Relaxed crystal structures

Mo4N3 (Imm2), relaxed in r2SCAN+rVV10:
{"group": "Imm2", "cell": {"a": 2.851, "b": 7.086, "c": 7.481}, "sites": [["Mo", "2a", 0, 0, 0], ["Mo", "2a", 0, 0, 0.3493], ["Mo", "4d", 0, 0.204, 0.6721], ["N", "2b", 0, 0.5, 0.0624], ["N", "4d", 0, 0.3, 0.3867]]}

Mo2N3 (P63/mcm), no spin, relaxed in r2SCAN+rVV10:
{"group": "P6_3/mcm", "cell": {"a": 4.962, "c": 9.966}, "sites": [["Mo", "6g", 0.3416, 0, 0.25], ["Mo", "2b", 0, 0, 0], ["N", "12k", 0.6748, 0, 0.1232]]}

MoN2 (P63/mmc), relaxed in r2SCAN+rVV10:
{"group": "P6_3/mmc", "cell": {"a": 2.906, "c": 7.711}, "sites": [["Mo", "2d", "1/3", "2/3", 0.75], ["N", "4e", 0, 0, 0.0893]]}

MoN2 (P63/mmc), no spin, relaxed in r2SCAN+rVV10:
{"group": "P6_3/mmc", "cell": {"a": 3.045, "c": 7.595}, "sites": [["Mo", "2c", "1/3", "2/3", 0.25], ["N", "4f", "1/3", "2/3", 0.6107]]}

Mo2N3 (P63/mmc), relaxed in r2SCAN+rVV10:
{"group": "P6_3/mmc", "cell": {"a": 2.891, "c": 13.335}, "sites": [["Mo", "4f", "1/3", "2/3", 0.1452], ["N", "2b", 0, 0, 0.25], ["N", "4e", 0, 0, 0.0512]]}

Mo3N4 (R-3m), relaxed in r2SCAN+rVV10:
{"group": "R-3m", "cell": {"a": 2.863, "c": 28.659}, "sites": [["Mo", "3a", 0, 0, 0], ["Mo", "6c", 0, 0, 0.0986], ["N", "6c", 0, 0, 0.3845], ["N", "6c", 0, 0, 0.4763]]}

Mo3N4 (P63/mmc), no spin, relaxed in r2SCAN+rVV10:
{"group": "P6_3/mmc", "cell": {"a": 2.882, "c": 18.996}, "sites": [["Mo", "2c", "1/3", "2/3", 0.25], ["Mo", "4f", "1/3", "2/3", 0.1024], ["N", "4e", 0, 0, 0.0358], ["N", "4e", 0, 0, 0.1771]]}

Mo2N3 (P-3m1), relaxed in r2SCAN+rVV10:
{"group": "P-3m1", "cell": {"a": 2.892, "c": 6.638}, "sites": [["Mo", "2d", "1/3", "2/3", 0.2093], ["N", "1a", 0, 0, 0], ["N", "2c", 0, 0, 0.3967]]}

Mo13N24 (P-6m2), relaxed in r2SCAN+rVV10:
{"group": "P-6m2", "cell": {"a": 2.901, "c": 48.06}, "sites": [["Mo", "2h", "1/3", "2/3", 0.0404], ["Mo", "2h", "1/3", "2/3", 0.0985], ["Mo", "2i", "2/3", "1/3", 0.1788], ["Mo", "2h", "1/3", "2/3", 0.2591], ["Mo", "2i", "2/3", "1/3", 0.3394], ["Mo", "2h", "1/3", "2/3", 0.4197], ["Mo", "1f", "2/3", "1/3", 0.5], ["N", "2g", 0, 0, 0.0144], ["N", "2g", 0, 0, 0.0693], ["N", "2g", 0, 0, 0.1245], ["N", "2g", 0, 0, 0.153], ["N", "2g", 0, 0, 0.2047], ["N", "2g", 0, 0, 0.2333], ["N", "2g", 0, 0, 0.285], ["N", "2g", 0, 0, 0.3136], ["N", "2g", 0, 0, 0.3652], ["N", "2g", 0, 0, 0.3939], ["N", "2g", 0, 0, 0.4455], ["N", "2g", 0, 0, 0.4742]]}

Mo13N24 (P-6m2), relaxed in r2SCAN:
{"group": "P-6m2", "cell": {"a": 2.907, "c": 48.083}, "sites": [["Mo", "2h", "1/3", "2/3", 0.0404], ["Mo", "2h", "1/3", "2/3", 0.0985], ["Mo", "2i", "2/3", "1/3", 0.1789], ["Mo", "2h", "1/3", "2/3", 0.2592], ["Mo", "2i", "2/3", "1/3", 0.3394], ["Mo", "2h", "1/3", "2/3", 0.4197], ["Mo", "1f", "2/3", "1/3", 0.5], ["N", "2g", 0, 0, 0.0144], ["N", "2g", 0, 0, 0.0693], ["N", "2g", 0, 0, 0.1245], ["N", "2g", 0, 0, 0.153], ["N", "2g", 0, 0, 0.2047], ["N", "2g", 0, 0, 0.2333], ["N", "2g", 0, 0, 0.285], ["N", "2g", 0, 0, 0.3136], ["N", "2g", 0, 0, 0.3652], ["N", "2g", 0, 0, 0.3939], ["N", "2g", 0, 0, 0.4455], ["N", "2g", 0, 0, 0.4742]]}

MoN2 (Fd-3m), relaxed in r2SCAN+rVV10:
{"group": "Fd-3m", "origin": 2, "cell": {"a": 8.477}, "sites": [["Mo", "8a", 0.125, 0.125, 0.125], ["N", "16c", 0, 0, 0]]}

MoN2 (R-3m), relaxed in r2SCAN+rVV10:
{"group": "R-3m", "cell": {"a": 2.89, "c": 11.759}, "sites": [["Mo", "3a", 0, 0, 0], ["N", "6c", 0, 0, 0.4435]]}

Mo13N24 (C2/m), relaxed in r2SCAN+rVV10:
{"group": "C2/m", "cell": {"a": 5.015, "b": 8.687, "c": 16.626, "beta": 95.77}, "sites": [["Mo", "2a", 0, 0, 0], ["Mo", "4i", 0.7119, 0, 0.149], ["Mo", "8j", 0.7185, 0.3312, 0.149], ["Mo", "4i", 0.1277, 0, 0.3833], ["Mo", "8j", 0.1277, 0.3333, 0.3832], ["N", "4i", 0.3493, 0, 0.0744], ["N", "8j", 0.3625, 0.3378, 0.0744], ["N", "4i", 0.4061, 0, 0.225], ["N", "8j", 0.4094, 0.3344, 0.225], ["N", "4i", 0.4355, 0, 0.3081], ["N", "8j", 0.4363, 0.3336, 0.3081], ["N", "4i", 0.4862, 0, 0.4584], ["N", "8j", 0.4861, 0.3332, 0.4584]]}

Mo13N24 (R-3m), relaxed in r2SCAN+rVV10:
{"group": "R-3m", "cell": {"a": 2.898, "c": 144.242}, "sites": [["Mo", "3a", 0, 0, 0], ["Mo", "6c", 0, 0, 0.0194], ["Mo", "6c", 0, 0, 0.073], ["Mo", "6c", 0, 0, 0.1265], ["Mo", "6c", 0, 0, 0.18], ["Mo", "6c", 0, 0, 0.2336], ["Mo", "6c", 0, 0, 0.2871], ["N", "6c", 0, 0, 0.3434], ["N", "6c", 0, 0, 0.3614], ["N", "6c", 0, 0, 0.3709], ["N", "6c", 0, 0, 0.3882], ["N", "6c", 0, 0, 0.3977], ["N", "6c", 0, 0, 0.4149], ["N", "6c", 0, 0, 0.4245], ["N", "6c", 0, 0, 0.4417], ["N", "6c", 0, 0, 0.4513], ["N", "6c", 0, 0, 0.4685], ["N", "6c", 0, 0, 0.478], ["N", "6c", 0, 0, 0.4952]]}

Mo7N13 (P-3m1), relaxed in r2SCAN+rVV10:
{"group": "P-3m1", "cell": {"a": 2.902, "c": 51.888}, "sites": [["Mo", "2d", "1/3", "2/3", 0.0372], ["Mo", "2d", "1/3", "2/3", 0.091], ["Mo", "2d", "1/3", "2/3", 0.8346], ["Mo", "2d", "1/3", "2/3", 0.2398], ["Mo", "2d", "1/3", "2/3", 0.6859], ["Mo", "2d", "1/3", "2/3", 0.3885], ["Mo", "2d", "1/3", "2/3", 0.5372], ["N", "2c", 0, 0, 0.0132], ["N", "2c", 0, 0, 0.0641], ["N", "2c", 0, 0, 0.115], ["N", "2c", 0, 0, 0.1415], ["N", "2c", 0, 0, 0.1893], ["N", "2c", 0, 0, 0.2159], ["N", "2c", 0, 0, 0.2637], ["N", "2c", 0, 0, 0.2902], ["N", "2c", 0, 0, 0.338], ["N", "2c", 0, 0, 0.3646], ["N", "2c", 0, 0, 0.4124], ["N", "2c", 0, 0, 0.4389], ["N", "2c", 0, 0, 0.4867]]}

Mo5N6 (P6322), no spin, relaxed in r2SCAN+rVV10:
{"group": "P6_322", "cell": {"a": 4.877, "c": 11.061}, "sites": [["Mo", "2a", 0, 0, 0], ["Mo", "2b", 0, 0, 0.25], ["Mo", "2c", "1/3", "2/3", 0.25], ["Mo", "4f", "1/3", "2/3", 0.5046], ["N", "12i", 0.0007, 0.3334, 0.6196]]}

Mo7N13 (R3m), relaxed in r2SCAN+rVV10:
{"group": "R3m", "cell": {"a": 2.898, "c": 155.862}, "sites": [["Mo", "3a", 0, 0, 0], ["Mo", "3a", 0, 0, 0.018], ["Mo", "3a", 0, 0, 0.982], ["Mo", "3a", 0, 0, 0.7095], ["Mo", "3a", 0, 0, 0.0676], ["Mo", "3a", 0, 0, 0.759], ["Mo", "3a", 0, 0, 0.1171], ["Mo", "3a", 0, 0, 0.8085], ["Mo", "3a", 0, 0, 0.1666], ["Mo", "3a", 0, 0, 0.1915], ["Mo", "3a", 0, 0, 0.8829], ["Mo", "3a", 0, 0, 0.241], ["Mo", "3a", 0, 0, 0.9324], ["Mo", "3a", 0, 0, 0.2905], ["N", "3a", 0, 0, 0.3426], ["N", "3a", 0, 0, 0.3593], ["N", "3a", 0, 0, 0.3681], ["N", "3a", 0, 0, 0.3841], ["N", "3a", 0, 0, 0.3929], ["N", "3a", 0, 0, 0.4089], ["N", "3a", 0, 0, 0.4177], ["N", "3a", 0, 0, 0.4336], ["N", "3a", 0, 0, 0.4425], ["N", "3a", 0, 0, 0.4584], ["N", "3a", 0, 0, 0.4672], ["N", "3a", 0, 0, 0.4832], ["N", "3a", 0, 0, 0.492], ["N", "3a", 0, 0, 0.5079], ["N", "3a", 0, 0, 0.5168], ["N", "3a", 0, 0, 0.5328], ["N", "3a", 0, 0, 0.5416], ["N", "3a", 0, 0, 0.5575], ["N", "3a", 0, 0, 0.5664], ["N", "3a", 0, 0, 0.5823], ["N", "3a", 0, 0, 0.5911], ["N", "3a", 0, 0, 0.6071], ["N", "3a", 0, 0, 0.6159], ["N", "3a", 0, 0, 0.6319], ["N", "3a", 0, 0, 0.6407], ["N", "3a", 0, 0, 0.6574]]}
